Relaxed structures: Fd-3m ScNi2(110) on Pbam PbZrO3(100)

3 cells of ScNi2(110) on 1 of PbZrO3(100), with [1-1-2] along [001]; the film is strained by −0.3% and −2.2% in the plane and +1.2% along its normal. The learned potential PET-MAD placed the film on the substrate, for up to three pairs of terminations. DFT then relaxed up to 6 Å on each side of the interface, with the rest of the substrate held and the rest of the film rigid, and the same atoms of each slab alone.

The interface (60 Ni, 84 O, 28 Pb, 30 Sc and 28 Zr atoms), relaxed in r2SCAN+rVV10:
230
Lattice="8.193 0 0 0 11.8044 0 0 0 48" pbc="T T F"
O 0.007 1.377 7.433
O 4.104 1.502 7.488
Zr 2.041 1.475 8.026
Zr 6.163 1.473 8.026
Pb 8.182 10.057 8.11
Pb 4.089 4.586 8.3
O 2.058 3.02 9.137
O 6.141 3.011 9.146
O 6.246 11.742 9.222
O 1.964 11.758 9.238
O 2.587 5.87 9.429
O 5.597 5.867 9.429
O 1.409 8.964 9.412
O 6.775 8.955 9.413
Pb 8.192 7.52 10.512
Pb 4.096 7.162 10.576
O 4.095 3.99 10.775
Zr 1.996 4.463 10.814
Zr 6.194 4.461 10.813
O 8.192 4.584 10.771
Zr 2.071 10.354 10.786
Zr 6.12 10.352 10.787
O 4.096 9.983 10.906
Pb 8.191 1.55 11.054
Pb 4.093 1.709 11.124
O 0 10.818 11.198
O 1.896 2.721 12.043
O 6.296 2.724 12.047
O 2.292 5.879 12.298
O 5.897 5.881 12.297
O 1.703 8.872 12.314
O 6.491 8.872 12.313
O 2.407 11.7 12.36
O 5.786 11.702 12.355
O 0 1.11 13.434
Pb 4.096 10.354 13.447
Pb 0 10.284 13.49
O 4.096 1.858 13.577
Zr 2.051 7.371 13.678
Zr 6.142 7.371 13.678
Zr 2.051 1.469 13.778
Zr 6.142 1.469 13.778
O 4.096 7.76 13.88
Pb 0 4.382 13.967
Pb 4.096 4.452 14.01
O 0 7.013 14.023
O 1.786 3.086 15.017
O 6.407 3.086 15.017
O 2.232 0 15.199
O 5.961 0 15.199
O 2.439 5.902 15.199
O 5.754 5.902 15.199
O 1.786 8.718 15.38
O 6.407 8.718 15.38
O 0 4.792 16.375
Pb 0 7.422 16.43
Pb 4.096 7.352 16.387
O 4.096 4.045 16.517
Zr 2.051 10.335 16.619
Zr 6.142 10.335 16.619
Zr 2.051 4.433 16.719
Zr 6.142 4.433 16.719
O 4.096 9.947 16.82
Pb 0 1.52 16.907
Pb 4.096 1.45 16.95
O 0 10.694 16.963
O 1.786 2.816 17.957
O 6.407 2.816 17.957
O 2.439 0 18.139
O 5.754 0 18.139
O 2.232 5.902 18.139
O 5.961 5.902 18.139
O 1.786 8.989 18.32
O 6.407 8.989 18.32
O 0 1.11 19.315
Pb 4.096 10.354 19.328
Pb 0 10.284 19.37
O 4.096 1.858 19.457
Zr 2.051 7.371 19.559
Zr 6.142 7.371 19.559
Zr 2.051 1.469 19.659
Zr 6.142 1.469 19.659
Pb 0 4.382 19.848
O 4.096 7.76 19.761
Pb 4.096 4.452 19.89
O 0 7.013 19.903
O 1.786 3.086 20.897
O 6.407 3.086 20.897
O 2.232 0 21.079
O 5.961 0 21.079
O 2.439 5.902 21.079
O 5.754 5.902 21.079
O 1.786 8.718 21.261
O 6.407 8.718 21.261
O 0 4.792 22.255
Pb 0 7.422 22.311
Pb 4.096 7.352 22.268
O 4.096 4.045 22.398
Zr 2.051 10.335 22.499
Zr 6.142 10.335 22.499
Zr 2.051 4.433 22.599
Zr 6.142 4.433 22.599
Pb 4.074 1.509 22.734
O 4.096 9.947 22.701
O 0.003 10.781 22.748
Pb 8.079 1.433 22.825
O 1.956 2.679 23.725
O 6.228 2.794 23.923
O 6.036 5.926 23.941
O 2.111 5.875 24.04
O 2.507 11.794 24.023
O 6.472 8.937 24.096
O 1.721 8.964 24.141
O 5.78 -0.001 24.151
Pb 4.134 10.436 25.128
O 8.136 1.159 25.237
Pb 8.097 10.234 25.249
Zr 2.061 7.432 25.35
O 4.053 7.797 25.336
Zr 5.998 7.334 25.386
Zr 1.978 1.489 25.47
Pb 8.186 4.538 25.465
Zr 6.145 1.725 25.716
O 0.035 6.927 25.66
O 4.104 1.625 26.005
O 1.588 3.168 26.518
O 6.521 3.366 26.759
O 6.591 8.856 26.845
O 2.295 0.019 26.938
O 1.375 8.611 27.037
O 6.173 6.216 27.111
Pb 3.531 4.326 27.243
Sc 7.893 7.372 27.745
O 5.916 0.682 27.89
Sc 3.872 0.832 28.038
O 0.022 10.92 27.992
Zr 1.919 10.203 28.15
Zr 6.302 10.349 28.146
O 0.226 5.42 28.24
Sc 6.514 4.691 28.345
O 4.115 10.506 28.356
Pb 0.728 2.47 28.659
Pb 3.389 7.065 28.67
Ni 3.078 2.776 29.703
Sc 6.584 1.253 29.891
Ni 4.268 4.724 29.896
Sc 1.311 5.272 29.93
Ni 1.791 0.636 30.031
Ni 5.683 6.79 29.997
Ni 0.163 10.736 29.985
Ni 6.927 8.667 30.05
Sc 4.212 9.438 30.176
Ni 5.003 2.767 31.073
Ni 7.73 6.705 31.15
Ni 1.113 2.714 31.219
Ni 2.254 10.536 31.186
Ni 6.334 10.613 31.158
Ni 3.679 6.594 31.259
Sc 5.957 5.017 31.908
Sc 0.465 8.969 31.948
Sc 3.237 1.099 31.954
Sc 0.278 0.229 32.311
Ni 7.165 2.663 32.303
Sc 3.048 4.174 32.341
Ni 5.774 0.739 32.382
Ni 0.333 4.639 32.37
Ni 1.649 6.602 32.398
Sc 5.758 8.039 32.439
Ni 3.046 8.562 32.467
Ni 4.372 10.553 32.477
Ni 5.076 2.719 33.528
Ni 0.961 2.673 33.585
Ni 3.696 6.594 33.617
Ni 7.78 6.601 33.566
Ni 2.293 10.565 33.586
Ni 6.441 10.56 33.57
Sc 4.313 0.279 34.725
Sc 7.036 4.195 34.696
Sc 1.572 8.124 34.722
Ni 1.63 0.722 34.78
Sc 7.103 1.224 34.761
Ni 3.004 2.68 34.758
Ni 4.364 4.651 34.79
Sc 1.63 5.149 34.781
Ni 5.73 6.606 34.797
Ni 7.089 8.592 34.774
Sc 4.348 9.1 34.81
Ni 0.263 10.557 34.778
Ni 0.949 2.688 35.992
Ni 5.053 2.683 35.991
Ni 3.68 6.623 35.992
Ni 7.784 6.617 35.991
Ni 2.322 10.552 35.991
Ni 6.411 10.558 35.992
Sc 0.254 0.228 37.233
Ni 5.731 0.717 37.216
Sc 3.017 1.208 37.233
Ni 7.096 2.684 37.215
Sc 2.985 4.162 37.233
Ni 0.269 4.652 37.216
Sc 5.747 5.143 37.233
Ni 1.634 6.619 37.215
Sc 5.716 8.097 37.233
Ni 3 8.587 37.216
Sc 0.285 9.078 37.233
Ni 4.365 10.554 37.215
Ni 0.943 2.695 38.4
Ni 5.058 2.677 38.4
Ni 3.674 6.63 38.4
Ni 7.789 6.611 38.4
Ni 2.327 10.546 38.4
Ni 6.405 10.565 38.4
Ni 1.633 0.717 39.567
Ni 2.999 2.682 39.585
Ni 4.364 4.652 39.567
Ni 5.731 6.617 39.585
Ni 7.095 8.587 39.567
Ni 0.269 10.552 39.585
Sc 4.285 0.278 39.782
Sc 7.179 1.157 39.782
Sc 7.016 4.213 39.782
Sc 1.717 5.092 39.782
Sc 1.554 8.148 39.782
Sc 4.448 9.027 39.782
Ni 5.173 2.602 40.699
Ni 0.824 2.772 40.699
Ni 7.904 6.536 40.699
Ni 3.555 6.707 40.699
Ni 2.442 10.471 40.699
Ni 6.286 10.642 40.699

The strained slab of Fd-3m ScNi2(110) alone (60 Ni and 30 Sc atoms), relaxed in r2SCAN+rVV10:
90
Lattice="8.193 0 0 0 11.8044 0 0 0 24" pbc="T T F"
Sc 4.149 0.197 6.632
Sc 7.109 1.049 6.633
Sc 6.88 4.133 6.632
Sc 1.649 4.982 6.632
Sc 1.417 8.066 6.632
Sc 4.378 8.917 6.633
Ni 1.53 0.622 6.823
Ni 2.899 2.587 6.77
Ni 4.262 4.556 6.823
Ni 5.63 6.522 6.769
Ni 6.992 8.492 6.823
Ni 0.168 10.457 6.769
Ni 5.019 2.526 7.689
Ni 0.78 2.656 7.69
Ni 7.749 6.461 7.69
Ni 3.511 6.59 7.69
Ni 2.287 10.395 7.69
Ni 6.242 10.525 7.69
Ni 5.63 0.623 8.987
Ni 6.996 2.591 8.981
Ni 0.168 4.558 8.987
Ni 1.534 6.525 8.981
Ni 2.899 8.493 8.986
Ni 4.265 10.46 8.981
Sc 0.172 0.12 9.057
Sc 2.896 1.127 9.057
Sc 2.903 4.054 9.057
Sc 5.626 5.062 9.057
Sc 5.635 7.989 9.057
Sc 0.165 8.998 9.057
Ni 0.841 2.597 10.204
Ni 4.958 2.585 10.204
Ni 3.572 6.531 10.204
Ni 7.689 6.52 10.204
Ni 2.227 10.455 10.204
Ni 6.303 10.466 10.204
Sc 4.266 0.125 11.436
Ni 1.534 0.624 11.434
Sc 6.995 1.123 11.436
Ni 2.9 2.591 11.431
Sc 6.997 4.06 11.435
Ni 4.265 4.559 11.434
Sc 1.533 5.057 11.436
Ni 5.63 6.526 11.431
Sc 1.535 7.995 11.436
Ni 6.996 8.493 11.434
Sc 4.264 8.992 11.435
Ni 0.169 10.461 11.431
Ni 0.848 2.594 12.638
Ni 4.952 2.588 12.637
Ni 3.579 6.529 12.638
Ni 7.683 6.523 12.637
Ni 2.221 10.458 12.637
Ni 6.31 10.464 12.638
Sc 0.153 0.133 13.879
Ni 5.63 0.623 13.862
Sc 2.915 1.114 13.879
Ni 6.995 2.59 13.861
Sc 2.884 4.068 13.879
Ni 0.168 4.558 13.862
Sc 5.646 5.049 13.879
Ni 1.533 6.525 13.861
Sc 5.615 8.003 13.879
Ni 2.899 8.493 13.862
Sc 0.184 8.984 13.879
Ni 4.264 10.46 13.861
Ni 0.842 2.601 15.046
Ni 4.957 2.583 15.046
Ni 3.573 6.536 15.046
Ni 7.688 6.517 15.046
Ni 2.225 10.452 15.046
Ni 6.304 10.471 15.046
Ni 1.532 0.623 16.213
Ni 2.898 2.588 16.231
Ni 4.263 4.558 16.213
Ni 5.629 6.523 16.231
Ni 6.994 8.493 16.213
Ni 0.167 10.458 16.231
Sc 4.184 0.184 16.428
Sc 7.078 1.063 16.428
Sc 6.915 4.119 16.428
Sc 1.616 4.998 16.428
Sc 1.453 8.053 16.428
Sc 4.347 8.933 16.428
Ni 5.072 2.507 17.345
Ni 0.723 2.678 17.345
Ni 7.803 6.442 17.345
Ni 3.454 6.613 17.345
Ni 2.341 10.377 17.345
Ni 6.185 10.548 17.345

The interface (60 Ni, 84 O, 28 Pb, 30 Sc and 28 Zr atoms), relaxed in r2SCAN+rVV10:
230
Lattice="8.193 0 0 0 11.8044 0 0 0 48" pbc="T T F"
O 0.011 1.425 6.907
O 4.096 1.377 6.97
Zr 2.069 1.296 7.522
Zr 6.126 1.264 7.51
Pb 8.155 4.048 7.665
Pb 4.178 4.566 7.725
Pb 8.129 7.485 8.371
O 6.296 2.93 8.488
O 1.898 2.95 8.534
O 2.515 5.718 8.708
O 5.842 5.673 8.687
O 2.061 11.709 8.798
O 6.102 11.785 8.885
O 6.601 8.797 8.991
O 1.728 8.575 9.216
O 0.02 4.567 9.884
Pb 3.655 7.378 9.858
O 4.118 3.993 10.105
Zr 2.071 4.438 10.331
Zr 6.157 10.19 10.271
Zr 1.995 10.26 10.291
Zr 6.132 4.52 10.358
O 4.073 9.98 10.445
Pb 4.146 1.39 10.647
Pb 8.167 1.464 10.606
O 8.188 10.736 10.717
O 6.383 2.796 11.551
O 1.809 2.853 11.603
O 2.296 5.982 11.645
O 2.432 0.032 11.76
O 5.747 0.02 11.777
O 5.976 5.851 11.817
O 6.354 9.026 12.019
O 1.865 9.049 12.053
O 0 1.11 12.944
Pb 0 10.284 12.999
Pb 4.096 10.354 12.957
O 4.096 1.858 13.086
Zr 2.051 7.371 13.188
Zr 6.142 7.371 13.188
Zr 2.051 1.469 13.288
Zr 6.142 1.469 13.288
O 4.096 7.76 13.39
Pb 0 4.382 13.477
Pb 4.096 4.452 13.52
O 0 7.013 13.532
O 1.786 3.086 14.527
O 6.407 3.086 14.527
O 2.232 0 14.708
O 5.961 0 14.708
O 2.439 5.902 14.708
O 5.754 5.902 14.708
O 1.786 8.718 14.89
O 6.407 8.718 14.89
O 0 4.792 15.884
Pb 0 7.422 15.94
Pb 4.096 7.352 15.897
O 4.096 4.045 16.027
Zr 2.051 10.335 16.128
Zr 6.142 10.335 16.128
Zr 2.051 4.433 16.228
Zr 6.142 4.433 16.228
O 4.096 9.947 16.33
Pb 0 1.52 16.417
Pb 4.096 1.45 16.46
O 0 10.694 16.473
O 1.786 2.816 17.467
O 6.407 2.816 17.467
O 2.439 0 17.648
O 5.754 0 17.648
O 2.232 5.902 17.648
O 5.961 5.902 17.648
O 1.786 8.989 17.83
O 6.407 8.989 17.83
O 0 1.11 18.824
Pb 4.096 10.354 18.837
Pb 0 10.284 18.88
O 4.096 1.858 18.967
Zr 2.051 7.371 19.069
Zr 6.142 7.371 19.069
Zr 2.051 1.469 19.169
Zr 6.142 1.469 19.169
O 4.096 7.76 19.27
Pb 0 4.382 19.357
Pb 4.096 4.452 19.4
O 0 7.013 19.413
O 1.786 3.086 20.407
O 6.407 3.086 20.407
O 2.232 0 20.589
O 5.961 0 20.589
O 2.439 5.902 20.589
O 5.754 5.902 20.589
O 1.786 8.718 20.77
O 6.407 8.718 20.77
O 0 4.792 21.765
Pb 0 7.422 21.82
Pb 4.096 7.352 21.777
O 4.096 4.045 21.907
Zr 2.051 10.335 22.009
Zr 6.142 10.335 22.009
Zr 2.051 4.433 22.109
Zr 6.142 4.433 22.109
O 4.096 9.947 22.21
Pb 4.181 1.46 22.328
Pb 8.185 1.52 22.328
O 8.188 10.583 22.389
O 6.411 2.802 23.33
O 2.499 0.059 23.441
O 1.752 2.868 23.396
O 5.74 0.001 23.498
O 2.054 5.99 23.458
O 6.116 5.979 23.466
O 1.896 9.029 23.802
O 6.247 9.021 23.815
O 0.02 1.126 24.629
Pb 4.132 10.318 24.612
Pb 8.153 10.162 24.756
O 4.136 1.865 24.893
Zr 6.079 7.263 24.944
Zr 2.118 1.514 24.959
Zr 2.088 7.302 24.967
Zr 6.192 1.481 25.064
O 4.097 7.459 25.223
Pb 0.114 4.244 25.381
O 8.127 7.744 25.402
O 2.194 11.64 26.148
O 6.561 2.934 26.405
O 1.593 5.862 26.425
O 6.522 5.858 26.446
O 6.03 11.696 26.391
O 1.635 2.748 26.58
Pb 4.787 4.226 26.706
O 2.14 8.585 26.89
O 6.021 8.793 27.385
Pb 0.012 6.971 27.5
Zr 2.08 10.412 27.57
Zr 6.017 10.634 27.995
Pb 3.704 7.083 28.109
O 0.1 10.504 28.322
Sc 1.943 2.553 28.459
O 3.914 10.754 28.47
Ni 6.377 8.101 29.212
Ni 0.764 0.308 29.284
Ni 3.769 4.341 29.259
Sc 5.429 2.605 30.311
Sc 0.194 9.816 30.298
Sc 3.233 11.298 30.306
Ni 0.155 2.348 30.422
Ni 1.574 4.338 30.391
Sc 5.684 5.738 30.356
Ni 6.958 0.398 30.534
Ni 2.951 6.29 30.522
Sc 0.32 6.753 30.519
Ni 4.331 8.244 30.535
Ni 5.784 10.155 30.677
Ni 7.699 4.319 31.504
Ni 2.234 8.32 31.524
Ni 0.874 0.376 31.614
Ni 3.653 4.321 31.586
Ni 6.411 8.127 31.585
Ni 5.042 0.341 31.737
Sc 1.861 2.633 32.392
Sc 7.117 1.923 32.811
Ni 5.695 4.301 32.779
Ni 7.084 6.239 32.839
Sc 4.333 6.751 32.838
Ni 0.242 8.216 32.823
Sc 4.255 9.709 32.826
Ni 1.577 10.22 32.809
Ni 2.976 0.334 32.912
Ni 4.4 2.318 32.864
Sc 1.592 5.648 32.894
Sc 7.08 10.681 32.879
Ni 0.902 0.364 34.034
Ni 3.657 4.278 34.026
Ni 7.746 4.264 34.022
Ni 2.274 8.234 34.013
Ni 6.368 8.223 34.021
Ni 5.007 0.375 34.098
Ni 7.053 0.359 35.259
Sc 2.944 1.835 35.259
Ni 0.225 2.325 35.258
Sc 5.7 2.82 35.259
Ni 1.591 4.294 35.259
Sc 5.675 5.77 35.259
Ni 2.956 6.26 35.258
Sc 0.238 6.755 35.259
Ni 4.322 8.229 35.259
Sc 0.213 9.704 35.259
Ni 5.687 10.194 35.258
Sc 2.969 10.69 35.259
Ni 0.928 0.347 36.434
Ni 3.659 4.282 36.434
Ni 6.39 8.217 36.434
Ni 5.008 0.357 36.491
Ni 7.739 4.292 36.491
Ni 2.277 8.226 36.491
Sc 1.602 2.823 37.65
Sc 4.333 6.758 37.65
Sc 7.064 10.692 37.65
Ni 2.961 0.357 37.694
Sc 7.033 1.839 37.673
Ni 4.326 2.323 37.691
Ni 5.692 4.292 37.694
Sc 1.571 5.773 37.673
Ni 7.057 6.258 37.691
Ni 0.23 8.226 37.694
Sc 4.302 9.708 37.673
Ni 1.595 10.192 37.691
Ni 0.91 0.352 38.825
Ni 3.641 4.286 38.825
Ni 6.372 8.221 38.825
Ni 4.925 0.426 39.014
Ni 7.656 4.361 39.014
Ni 2.194 8.296 39.014
Ni 0.234 2.327 39.933
Ni 2.965 6.262 39.933
Ni 5.696 10.196 39.933
Ni 7.049 0.351 39.963
Ni 1.587 4.286 39.963
Ni 4.318 8.221 39.963
Sc 2.85 1.919 40.188
Sc 5.779 2.783 40.162
Sc 5.58 5.854 40.188
Sc 0.317 6.718 40.162
Sc 0.119 9.788 40.188
Sc 3.048 10.653 40.162
Ni 1.036 0.281 41.096
Ni 3.767 4.216 41.096
Ni 6.498 8.151 41.096

The strained slab of Fd-3m ScNi2(110) alone (60 Ni and 30 Sc atoms), relaxed in r2SCAN+rVV10:
90
Lattice="8.193 0 0 0 11.8044 0 0 0 25.6" pbc="T T F"
Ni 1.075 0.252 6.945
Ni 3.806 4.187 6.945
Ni 6.537 8.122 6.945
Sc 2.885 1.894 7.892
Sc 5.803 2.761 7.862
Sc 5.616 5.829 7.892
Sc 0.341 6.696 7.861
Sc 0.153 9.764 7.892
Sc 3.072 10.631 7.861
Ni 7.075 0.334 8.081
Ni 0.263 2.31 8.112
Ni 1.613 4.269 8.081
Ni 2.994 6.244 8.112
Ni 4.344 8.204 8.081
Ni 5.724 10.179 8.112
Ni 4.957 0.396 9.043
Ni 7.689 4.331 9.043
Ni 2.227 8.266 9.043
Ni 0.924 0.338 9.208
Ni 3.655 4.272 9.209
Ni 6.386 8.207 9.209
Ni 2.981 0.338 10.354
Sc 7.048 1.824 10.379
Ni 4.343 2.305 10.356
Sc 1.611 2.804 10.418
Ni 5.712 4.272 10.354
Sc 1.586 5.759 10.379
Ni 7.074 6.24 10.356
Sc 4.341 6.739 10.418
Ni 0.25 8.207 10.354
Sc 4.317 9.694 10.379
Ni 1.611 10.175 10.356
Sc 7.072 10.674 10.418
Ni 0.943 0.328 11.593
Ni 5.024 0.342 11.567
Ni 3.674 4.263 11.593
Ni 7.755 4.277 11.567
Ni 2.293 8.211 11.567
Ni 6.405 8.198 11.593
Ni 7.075 0.339 12.811
Sc 2.966 1.814 12.81
Ni 0.248 2.304 12.809
Sc 5.722 2.8 12.81
Ni 1.613 4.273 12.811
Sc 5.697 5.749 12.81
Ni 2.979 6.239 12.809
Sc 0.26 6.734 12.81
Ni 4.345 8.208 12.811
Sc 0.235 9.684 12.81
Ni 5.71 10.174 12.809
Sc 2.991 10.669 12.81
Ni 0.95 0.327 13.985
Ni 5.031 0.336 14.043
Ni 3.681 4.261 13.985
Ni 7.762 4.271 14.043
Ni 2.3 8.206 14.043
Ni 6.412 8.196 13.985
Ni 2.983 0.336 15.245
Sc 7.055 1.818 15.224
Ni 4.348 2.302 15.242
Sc 1.624 2.802 15.201
Ni 5.715 4.271 15.245
Sc 1.593 5.753 15.224
Ni 7.079 6.237 15.242
Sc 4.355 6.737 15.201
Ni 0.253 8.206 15.245
Sc 4.324 9.688 15.224
Ni 1.617 10.172 15.242
Sc 7.086 10.672 15.201
Ni 0.932 0.331 16.376
Ni 3.663 4.266 16.376
Ni 6.394 8.201 16.376
Ni 4.947 0.406 16.566
Ni 7.678 4.341 16.566
Ni 2.216 8.275 16.566
Ni 7.071 0.331 17.515
Ni 0.256 2.306 17.484
Ni 1.609 4.266 17.515
Ni 2.987 6.241 17.484
Ni 4.34 8.2 17.515
Ni 5.718 10.176 17.484
Sc 2.872 1.898 17.739
Sc 5.801 2.763 17.713
Sc 5.603 5.833 17.739
Sc 0.339 6.698 17.713
Sc 0.141 9.768 17.739
Sc 3.07 10.632 17.713
Ni 1.058 0.261 18.648
Ni 3.789 4.195 18.648
Ni 6.52 8.13 18.648

The interface (60 Ni, 84 O, 28 Pb, 30 Sc and 28 Zr atoms), relaxed in r2SCAN+rVV10:
230
Lattice="8.193 0 0 0 11.8044 0 0 0 46.08" pbc="T T F"
O 0.011 1.425 6.613
O 4.096 1.377 6.676
Zr 2.069 1.296 7.228
Zr 6.126 1.264 7.216
Pb 8.155 4.048 7.371
Pb 4.178 4.566 7.431
Pb 8.129 7.485 8.077
O 6.296 2.93 8.195
O 1.898 2.95 8.24
O 2.515 5.718 8.414
O 5.842 5.673 8.393
O 2.061 11.709 8.504
O 6.102 11.785 8.591
O 6.601 8.797 8.697
O 1.728 8.575 8.922
O 0.02 4.567 9.591
Pb 3.655 7.378 9.564
O 4.118 3.993 9.811
Zr 2.071 4.438 10.037
Zr 6.157 10.19 9.977
Zr 1.995 10.26 9.997
Zr 6.132 4.52 10.064
O 4.073 9.98 10.151
Pb 8.167 1.464 10.312
Pb 4.146 1.39 10.354
O 8.188 10.736 10.423
O 6.383 2.796 11.257
O 1.809 2.853 11.309
O 2.296 5.982 11.351
O 2.432 0.032 11.467
O 5.747 0.02 11.483
O 5.976 5.851 11.523
O 6.354 9.026 11.725
O 1.865 9.049 11.759
O 0 1.11 12.65
Pb 0 10.284 12.706
Pb 4.096 10.354 12.663
O 4.096 1.858 12.793
Zr 2.051 7.371 12.894
Zr 6.142 7.371 12.894
Zr 2.051 1.469 12.994
Zr 6.142 1.469 12.994
O 4.096 7.76 13.096
Pb 0 4.382 13.183
Pb 4.096 4.452 13.226
O 0 7.013 13.239
O 1.786 3.086 14.233
O 6.407 3.086 14.233
O 2.232 0 14.414
O 5.961 0 14.414
O 2.439 5.902 14.414
O 5.754 5.902 14.414
O 1.786 8.718 14.596
O 6.407 8.718 14.596
O 0 4.792 15.59
Pb 0 7.422 15.646
Pb 4.096 7.352 15.603
O 4.096 4.045 15.733
Zr 2.051 10.335 15.835
Zr 6.142 10.335 15.835
Zr 2.051 4.433 15.935
Zr 6.142 4.433 15.935
O 4.096 9.947 16.036
Pb 0 1.52 16.123
Pb 4.096 1.45 16.166
O 0 10.694 16.179
O 1.786 2.816 17.173
O 6.407 2.816 17.173
O 2.439 0 17.355
O 5.754 0 17.355
O 2.232 5.902 17.355
O 5.961 5.902 17.355
O 1.786 8.989 17.536
O 6.407 8.989 17.536
O 0 1.11 18.531
Pb 4.096 10.354 18.543
Pb 0 10.284 18.586
O 4.096 1.858 18.673
Zr 2.051 7.371 18.775
Zr 6.142 7.371 18.775
Zr 2.051 1.469 18.875
Zr 6.142 1.469 18.875
O 4.096 7.76 18.977
Pb 0 4.382 19.064
Pb 4.096 4.452 19.106
O 0 7.013 19.119
O 1.786 3.086 20.113
O 6.407 3.086 20.113
O 2.232 0 20.295
O 5.961 0 20.295
O 2.439 5.902 20.295
O 5.754 5.902 20.295
O 1.786 8.718 20.477
O 6.407 8.718 20.477
O 0 4.792 21.471
Pb 0 7.422 21.526
Pb 4.096 7.352 21.484
O 4.096 4.045 21.613
Zr 2.051 10.335 21.715
Zr 6.142 10.335 21.715
Zr 2.051 4.433 21.815
Zr 6.142 4.433 21.815
O 4.096 9.947 21.917
Pb 0.075 1.551 22.01
O 0.005 10.651 22.032
Pb 4.176 1.523 22.068
O 6.351 2.698 22.892
O 1.852 2.844 23.101
O 2.434 0.035 23.158
O 2.218 5.942 23.191
O 6.357 8.752 23.237
O 5.781 5.7 23.436
O 1.782 8.945 23.45
O 5.885 11.661 23.415
Pb 4.026 10.349 24.309
O 0.057 1.191 24.392
Pb 0.065 10.413 24.372
O 4.172 1.842 24.492
Zr 1.907 7.262 24.637
Zr 6.127 7.371 24.619
Zr 2.131 1.541 24.759
Zr 6.252 1.643 24.772
O 8.099 6.956 24.984
O 4 7.614 24.966
Pb 4.546 4.479 25.221
O 6.416 3.402 25.662
O 2.146 11.531 25.691
O 6.398 9.022 25.986
O 1.662 8.749 26.328
Pb 0.43 4.19 26.393
O 2.146 6.018 26.53
O 2.06 2.422 26.615
O 5.687 6.145 26.577
O 6.222 0.784 26.709
Zr 6.239 10.614 27.119
Pb 3.848 7.418 27.2
O 4.206 10.456 27.182
Zr 2.12 10.408 27.26
Pb 8.013 7.519 27.419
O 0.163 11.072 27.657
Ni 2.321 2.053 28.402
Ni 6.415 1.567 28.46
Ni 1.505 5.749 28.496
Ni 5.55 5.727 28.46
Ni 4.203 9.707 28.907
Ni 7.951 9.714 28.956
Sc 0.462 0.38 29.4
Sc 3.429 4.244 29.499
Sc 0.477 3.399 29.715
Ni 6.013 3.764 29.828
Ni 4.536 1.851 29.885
Ni 7.446 5.713 29.879
Sc 6.071 8.166 29.9
Ni 3.121 11.735 29.88
Sc 3.229 7.279 30.02
Ni 1.915 9.684 30.011
Ni 0.587 7.717 30.056
Sc 5.885 11.238 30.159
Ni 6.665 1.821 30.948
Ni 2.462 1.929 30.907
Ni 5.326 5.766 30.945
Ni 1.327 5.688 30.969
Ni 8.032 9.673 31.218
Ni 3.936 9.758 31.188
Ni 0.483 1.875 32.228
Sc 4.558 3.378 32.184
Sc 1.774 11.293 32.157
Ni 1.888 3.802 32.264
Sc 7.37 4.259 32.254
Ni 3.282 5.763 32.279
Sc 7.383 7.193 32.328
Ni 4.642 7.735 32.304
Ni 7.318 11.71 32.331
Sc 4.52 0.455 32.403
Sc 1.884 8.294 32.39
Ni 5.986 9.705 32.383
Ni 2.544 1.85 33.471
Ni 6.643 1.875 33.461
Ni 1.219 5.771 33.471
Ni 5.329 5.761 33.471
Ni 3.927 9.712 33.548
Ni 8.028 9.75 33.574
Sc 0.538 0.373 34.727
Ni 4.622 1.847 34.727
Sc 0.512 3.322 34.727
Ni 5.987 3.812 34.726
Sc 3.269 4.307 34.727
Ni 7.353 5.781 34.727
Sc 3.243 7.257 34.727
Ni 0.525 7.747 34.726
Sc 6 8.242 34.727
Ni 1.891 9.716 34.727
Sc 5.974 11.192 34.727
Ni 3.256 11.682 34.726
Ni 6.682 1.84 35.941
Ni 2.564 1.852 35.944
Ni 1.22 5.775 35.941
Ni 5.295 5.787 35.944
Ni 3.951 9.71 35.941
Ni 8.026 9.722 35.944
Sc 4.624 0.385 37.082
Sc 4.625 3.31 37.081
Sc 7.355 4.32 37.082
Sc 7.356 7.245 37.081
Sc 1.893 8.255 37.082
Sc 1.894 11.18 37.081
Ni 0.525 1.845 37.166
Ni 1.891 3.813 37.163
Ni 3.256 5.78 37.166
Ni 4.622 7.748 37.163
Ni 5.987 9.715 37.166
Ni 7.353 11.683 37.163
Ni 6.755 1.775 38.465
Ni 2.486 1.92 38.469
Ni 1.293 5.71 38.465
Ni 5.217 5.855 38.469
Ni 4.024 9.644 38.465
Ni 7.948 9.79 38.469
Ni 5.984 3.81 39.31
Ni 0.522 7.745 39.31
Ni 3.253 11.68 39.31
Ni 4.622 1.839 39.355
Ni 7.353 5.774 39.355
Ni 1.891 9.709 39.355
Sc 0.646 0.301 39.509
Sc 0.408 3.394 39.51
Sc 3.377 4.236 39.509
Sc 3.139 7.329 39.51
Sc 6.108 8.171 39.509
Sc 5.87 11.264 39.51
